Relaxed structures: P42/nmc ZrO2(001) on Fd-3m ZnAl2S4(100)

4 cells of ZrO2(001) on 1 of ZnAl2S4(100), with [010] along [011]; the film is strained by −1.9% and −1.9% in the plane and +0.9% along its normal. The learned potential PET-MAD placed the film on the substrate, for up to three pairs of terminations. DFT then relaxed up to 6 Å on each side of the interface, with the rest of the substrate held and the rest of the film rigid, and the same atoms of each slab alone.

The interface (16 Al, 56 O, 32 S, 8 Zn and 28 Zr atoms), relaxed in r2SCAN+rVV10:
140
Lattice="7.0583 0 0 0 7.0583 0 0 0 53.76" pbc="T T F"
S 6.508 1.681 6.831
S 4.134 5.443 7.271
Al 5.408 0.062 7.708
Zn 6.99 2.797 8.686
S 1.976 0.064 9.525
Al 3.59 5.366 9.53
S 1.865 3.522 9.774
S 5.11 3.474 9.92
S 5.212 0.098 9.96
Al 3.441 1.74 10.121
Zn 0.277 0.055 11.062
S 3.499 5.2 12.136
Al 1.733 3.616 12.294
Al 5.269 3.596 12.298
S 0.013 1.943 12.399
S 3.484 1.966 12.377
S 7.054 5.215 12.382
Zn 3.529 0 13.554
S 1.635 3.529 14.71
S 5.423 3.529 14.71
Al 0 1.765 14.802
Al 0 5.294 14.802
S 1.635 0 14.893
S 5.423 0 14.893
Zn 3.529 3.529 16.049
S 0 1.635 17.205
S 0 5.423 17.205
Al 1.765 0 17.297
Al 5.294 0 17.297
S 3.529 1.635 17.389
S 3.529 5.423 17.389
Zn 0 3.529 18.545
S 1.894 0 19.701
S 5.164 0 19.701
Al 3.529 1.765 19.793
Al 3.529 5.294 19.793
S 1.894 3.529 19.884
S 5.164 3.529 19.884
Zn 0 0 21.04
S 3.532 1.925 22.21
S 3.523 5.21 22.233
S 7.041 1.942 22.25
Al 1.759 3.58 22.294
Al 5.272 3.596 22.304
S 7.047 5.197 22.447
Zn 3.664 0.051 23.595
Al 6.998 1.682 24.507
S 1.571 3.482 24.679
S 5.428 3.511 24.772
S 1.649 0.06 24.901
S 5.462 0.061 25.023
Al 7.036 5.366 24.986
Zn 3.47 2.926 25.808
S 0.367 5.291 27.264
Al 1.805 6.956 27.317
S 3.369 1.502 27.494
O 5.623 3.333 29.042
O 2.311 3.749 29.127
O 1.911 6.994 29.123
O 5.608 6.959 29.148
Zr 2.262 1.946 29.921
Zr 5.762 5.113 29.902
Zr 5.697 1.627 30.108
Zr 2.193 5.319 30.281
O 0.519 1.815 30.897
O 4.085 5.319 31.043
O 3.867 1.699 31.058
O 0.325 5.235 31.1
O 5.708 3.373 31.728
O 2.219 3.591 31.748
O 5.765 0.187 31.82
O 2.191 6.902 31.8
Zr 0.414 3.425 32.715
Zr 3.992 6.97 32.741
Zr 3.98 3.425 32.776
Zr 0.435 6.941 32.793
O 0.463 1.683 33.763
O 3.961 1.662 33.799
O 0.426 5.171 33.795
O 3.992 5.208 33.78
O 5.725 3.421 34.346
O 2.227 3.431 34.357
O 2.189 6.952 34.373
O 5.755 6.956 34.371
Zr 2.205 1.661 35.396
Zr 5.734 1.661 35.396
Zr 2.205 5.19 35.396
Zr 5.734 5.19 35.396
O 0.441 1.66 36.457
O 3.97 1.66 36.457
O 0.441 5.189 36.457
O 3.97 5.189 36.457
O 2.205 3.426 36.962
O 5.734 3.426 36.962
O 2.205 6.955 36.962
O 5.734 6.955 36.962
Zr 0.44 3.423 38.022
Zr 3.969 3.423 38.022
Zr 0.44 6.952 38.022
Zr 3.969 6.952 38.022
O 0.438 1.659 39.083
O 3.967 1.659 39.083
O 0.438 5.188 39.083
O 3.967 5.188 39.083
O 2.201 3.425 39.587
O 5.731 3.425 39.587
O 2.201 6.954 39.587
O 5.731 6.954 39.587
Zr 2.205 1.661 40.647
Zr 5.734 1.661 40.647
Zr 2.205 5.19 40.647
Zr 5.734 5.19 40.647
O 0.44 1.662 41.679
O 3.969 1.662 41.679
O 0.44 5.191 41.679
O 3.969 5.191 41.679
O 2.206 3.427 42.259
O 5.735 3.427 42.259
O 2.206 6.956 42.259
O 5.735 6.956 42.259
Zr 0.44 3.42 43.288
Zr 3.969 3.42 43.288
Zr 0.44 6.949 43.288
Zr 3.969 6.949 43.288
O 0.452 1.657 44.286
O 3.981 1.657 44.286
O 0.452 5.186 44.286
O 3.981 5.186 44.286
O 2.219 3.422 44.985
O 5.748 3.422 44.985
O 2.219 6.951 44.985
O 5.748 6.951 44.985
Zr 2.221 1.657 45.955
Zr 5.75 1.657 45.955
Zr 2.221 5.187 45.955
Zr 5.75 5.187 45.955
O 0.456 1.661 46.931
O 3.985 1.661 46.931
O 0.456 5.19 46.931
O 3.985 5.19 46.931

The strained slab of P42/nmc ZrO2(001) alone (56 O and 28 Zr atoms), relaxed in r2SCAN+rVV10:
84
Lattice="7.0583 0 0 0 7.0583 0 0 0 32" pbc="T T F"
O 5.722 0.177 7.088
O 2.192 3.265 7.093
O 5.722 3.706 7.089
O 2.192 6.794 7.093
Zr 2.193 1.478 8.055
Zr 5.722 1.961 8.051
Zr 2.193 5.007 8.056
Zr 5.722 5.491 8.05
O 0.429 1.725 9.016
O 3.958 1.725 9.017
O 0.428 5.255 9.016
O 3.958 5.254 9.016
O 5.722 3.434 9.755
O 2.192 3.527 9.757
O 5.721 6.963 9.755
O 2.192 7.056 9.757
Zr 0.428 3.413 10.747
Zr 3.957 3.414 10.746
Zr 0.428 6.943 10.746
Zr 3.956 6.944 10.747
O 0.43 1.653 11.773
O 3.96 1.654 11.772
O 0.43 5.183 11.772
O 3.96 5.183 11.772
O 2.195 3.411 12.351
O 5.724 3.414 12.351
O 2.195 6.94 12.351
O 5.724 6.944 12.351
Zr 2.196 1.646 13.386
Zr 5.725 1.646 13.386
Zr 2.196 5.175 13.386
Zr 5.725 5.175 13.386
O 0.431 1.646 14.447
O 3.96 1.646 14.447
O 0.431 5.175 14.447
O 3.96 5.175 14.447
O 2.195 3.411 14.952
O 5.724 3.411 14.952
O 2.195 6.941 14.952
O 5.724 6.941 14.952
Zr 0.43 3.408 16.012
Zr 3.959 3.408 16.012
Zr 0.43 6.937 16.012
Zr 3.959 6.937 16.012
O 0.428 1.644 17.073
O 3.958 1.644 17.073
O 0.428 5.173 17.073
O 3.958 5.173 17.073
O 2.192 3.41 17.577
O 5.721 3.41 17.577
O 2.192 6.939 17.577
O 5.721 6.939 17.577
Zr 2.196 1.646 18.637
Zr 5.725 1.646 18.637
Zr 2.196 5.175 18.637
Zr 5.725 5.175 18.637
O 0.431 1.648 19.669
O 3.96 1.648 19.669
O 0.431 5.177 19.669
O 3.96 5.177 19.669
O 2.196 3.413 20.249
O 5.725 3.413 20.249
O 2.196 6.942 20.249
O 5.725 6.942 20.249
Zr 0.43 3.406 21.278
Zr 3.959 3.406 21.278
Zr 0.43 6.935 21.278
Zr 3.959 6.935 21.278
O 0.443 1.642 22.276
O 3.972 1.642 22.276
O 0.443 5.171 22.276
O 3.972 5.171 22.276
O 2.209 3.407 22.975
O 5.739 3.407 22.975
O 2.209 6.936 22.975
O 5.739 6.936 22.975
Zr 2.211 1.643 23.945
Zr 5.74 1.643 23.945
Zr 2.211 5.172 23.945
Zr 5.74 5.172 23.945
O 0.446 1.646 24.921
O 3.975 1.646 24.921
O 0.446 5.175 24.921
O 3.975 5.175 24.921
